Relaxed crystal structures

Ni2GeO4 (Fd-3m), relaxed in r2SCANh:
{"group": "Fd-3m", "origin": 2, "cell": {"a": 8.204}, "sites": [["Ni", "16c", 0, 0, 0], ["Ge", "8b", 0.375, 0.375, 0.375], ["O", "32e", 0.2502, 0.2502, 0.2502]]}
